Relaxed structures: I4/mmm Pt2Si(112) on Fm-3m K2O(111)

4 cells of Pt2Si(112) on 5 of K2O(111), with [11-1] along [1-21]; the film is strained by +0.5% and −4.9% in the plane and +2.7% along its normal. The learned potential PET-MAD placed the film on the substrate, for up to three pairs of terminations. DFT then relaxed up to 6 Å on each side of the interface, with the rest of the substrate held and the rest of the film rigid, and the same atoms of each slab alone.

The interface (50 K, 25 O, 48 Pt and 24 Si atoms), relaxed in r2SCAN+rVV10:
147
Lattice="0 7.7545 0 -11.1926 -3.8772 0 0 0 43.2" pbc="T T F"
K -8.953 -2.593 6.57
K -11.191 1.284 6.57
K -6.714 1.284 6.57
K -2.237 1.284 6.57
K -4.475 5.161 6.57
O -6.715 -1.298 7.616
O -8.954 2.579 7.616
O -4.477 2.579 7.616
O 0 2.579 7.616
O -2.238 6.456 7.616
K -8.951 -0.004 8.524
K -4.474 -0.004 8.524
K -11.19 3.873 8.524
K -6.713 3.873 8.524
K -2.235 3.873 8.524
K -6.718 -1.296 10.348
K -8.957 2.581 10.348
K -4.479 2.581 10.348
K -0.002 2.581 10.348
K -2.241 6.459 10.348
O -8.951 -0.002 11.262
O -4.474 -0.002 11.262
O -11.19 3.875 11.262
O -6.713 3.875 11.262
O -2.236 3.875 11.262
K -8.954 -2.585 12.158
K -6.716 1.292 12.158
K -2.239 1.292 12.158
K -4.477 5.17 12.158
K 0 5.17 12.158
K -8.954 0 13.986
K -4.477 0 13.986
K 0 0 13.986
K -6.716 3.877 13.986
K -2.239 3.877 13.986
O -8.954 -2.585 14.9
O -6.716 1.292 14.9
O -2.239 1.292 14.9
O -4.477 5.17 14.9
O 0 5.17 14.9
K -6.716 -1.292 15.814
K -8.954 2.585 15.814
K -4.477 2.585 15.814
K 0 2.585 15.814
K -2.239 6.462 15.814
K -8.954 -2.585 17.642
K -6.716 1.292 17.642
K -2.239 1.292 17.642
K -4.477 5.17 17.642
K 0 5.17 17.642
O -6.717 -1.286 18.498
O -8.955 2.584 18.508
O -4.477 2.579 18.503
O 0.001 2.585 18.508
O -2.238 6.47 18.499
K -11.176 -3.867 19.444
K -8.968 0.009 19.442
K -4.479 0.022 19.423
K -6.694 3.861 19.467
K -2.259 3.863 19.467
K -6.713 -1.236 21.287
K -2.245 6.526 21.286
K -11.18 -1.294 21.362
K -8.967 2.578 21.364
K -4.474 2.509 21.476
O -4.48 -0.046 22.031
O -8.943 0.005 22.057
O -0.009 0.009 22.057
O -6.72 3.897 22.055
O -2.233 3.903 22.057
K -4.476 5.194 23.143
K -8.789 -2.571 23.262
K -0.169 5.189 23.264
K -6.904 1.272 23.505
K -2.034 1.274 23.515
Si -4.477 1.276 26.242
Si -10.102 -2.601 26.296
Pt -8.696 -0.673 26.326
Pt -5.849 -0.665 26.332
Pt -3.106 -0.665 26.331
Si -10.044 1.277 26.296
Pt -8.705 3.226 26.329
Pt -5.851 3.216 26.32
Pt -3.102 3.217 26.321
Pt -0.248 3.226 26.331
Si -4.477 5.152 26.341
Pt -0.258 7.081 26.324
Si -7.275 -0.661 28.292
Si -7.274 3.214 28.289
Si -1.679 3.214 28.291
Si -1.68 7.094 28.291
Pt -8.687 -2.599 28.395
Pt -8.682 1.277 28.397
Pt -5.864 1.277 28.383
Pt -3.092 1.28 28.384
Pt -0.273 1.274 28.396
Pt -5.87 5.151 28.406
Pt -3.084 5.152 28.406
Pt -0.268 5.154 28.395
Si -10.073 -2.598 30.421
Pt -8.652 -0.663 30.438
Pt -5.9 -0.653 30.436
Pt -3.055 -0.661 30.436
Si -10.075 1.279 30.421
Si -4.478 1.279 30.412
Pt -8.651 3.213 30.436
Pt -5.9 3.217 30.437
Pt -3.056 3.21 30.438
Pt -0.304 3.22 30.436
Si -4.478 5.156 30.428
Pt -0.303 7.099 30.438
Pt -8.695 -2.596 32.494
Si -7.276 -0.66 32.511
Pt -8.695 1.281 32.494
Pt -5.857 1.282 32.493
Pt -3.099 1.281 32.494
Pt -0.26 1.282 32.493
Si -7.276 3.217 32.511
Si -1.68 3.217 32.511
Pt -5.857 5.159 32.493
Pt -3.099 5.159 32.494
Pt -0.26 5.159 32.493
Si -1.68 7.094 32.511
Pt -8.662 -0.632 34.534
Pt -5.89 -0.632 34.533
Pt -3.066 -0.632 34.534
Pt -8.662 3.245 34.534
Pt -5.89 3.245 34.533
Pt -3.066 3.245 34.534
Pt -0.294 3.245 34.533
Pt -0.294 7.122 34.533
Si -10.073 -2.574 34.64
Si -10.073 1.303 34.64
Si -4.476 1.304 34.64
Si -4.476 5.181 34.64
Pt -8.656 -2.559 36.589
Pt -8.656 1.319 36.589
Pt -5.878 1.318 36.593
Pt -3.059 1.319 36.589
Pt -0.282 1.318 36.593
Pt -5.878 5.195 36.593
Pt -3.059 5.196 36.589
Pt -0.282 5.195 36.593
Si -7.269 -0.622 36.671
Si -7.269 3.255 36.671
Si -1.673 3.255 36.671
Si -1.673 7.132 36.671

The strained slab of I4/mmm Pt2Si(112) alone (48 Pt and 24 Si atoms), relaxed in r2SCAN+rVV10:
72
Lattice="0 7.7545 0 -11.1926 -3.8772 0 0 0 24" pbc="T T F"
Si -10.074 -2.588 6.769
Si -10.073 1.29 6.769
Si -4.477 1.29 6.769
Si -4.477 5.167 6.769
Pt -8.705 -0.649 6.889
Pt -5.846 -0.649 6.889
Pt -3.109 -0.649 6.889
Pt -8.705 3.228 6.889
Pt -5.846 3.228 6.89
Pt -3.108 3.228 6.889
Pt -0.25 3.228 6.889
Pt -0.25 7.105 6.889
Si -7.276 -0.648 8.841
Si -7.276 3.229 8.841
Si -1.679 3.229 8.841
Si -1.679 7.106 8.841
Pt -8.685 -2.584 8.922
Pt -8.685 1.293 8.922
Pt -5.866 1.288 8.921
Pt -3.089 1.293 8.922
Pt -0.27 1.288 8.921
Pt -5.866 5.165 8.921
Pt -3.089 5.17 8.922
Pt -0.27 5.165 8.921
Si -10.075 -2.584 10.941
Si -10.075 1.293 10.941
Si -4.478 1.293 10.941
Si -4.478 5.17 10.941
Pt -8.653 -0.649 10.968
Pt -5.899 -0.643 10.967
Pt -3.057 -0.649 10.968
Pt -8.653 3.228 10.968
Pt -5.899 3.234 10.967
Pt -3.057 3.228 10.968
Pt -0.303 3.234 10.967
Pt -0.303 7.112 10.967
Pt -8.696 -2.582 13.022
Si -7.277 -0.646 13.039
Pt -8.696 1.295 13.022
Pt -5.857 1.295 13.021
Pt -3.1 1.295 13.022
Pt -0.261 1.296 13.021
Si -7.277 3.231 13.039
Si -1.681 3.231 13.039
Pt -5.857 5.173 13.021
Pt -3.1 5.172 13.022
Pt -0.261 5.173 13.021
Si -1.681 7.108 13.039
Pt -8.663 -0.618 15.062
Pt -5.891 -0.619 15.061
Pt -3.067 -0.618 15.062
Pt -8.663 3.259 15.062
Pt -5.891 3.259 15.061
Pt -3.067 3.259 15.062
Pt -0.295 3.259 15.061
Pt -0.295 7.136 15.061
Si -10.073 -2.56 15.168
Si -10.073 1.317 15.168
Si -4.477 1.317 15.168
Si -4.477 5.195 15.168
Pt -8.656 -2.545 17.117
Pt -8.656 1.332 17.117
Pt -5.879 1.332 17.121
Pt -3.06 1.332 17.117
Pt -0.283 1.332 17.121
Pt -5.879 5.209 17.121
Pt -3.06 5.21 17.117
Pt -0.283 5.209 17.121
Si -7.27 -0.609 17.199
Si -7.27 3.269 17.199
Si -1.674 3.269 17.199
Si -1.674 7.146 17.199
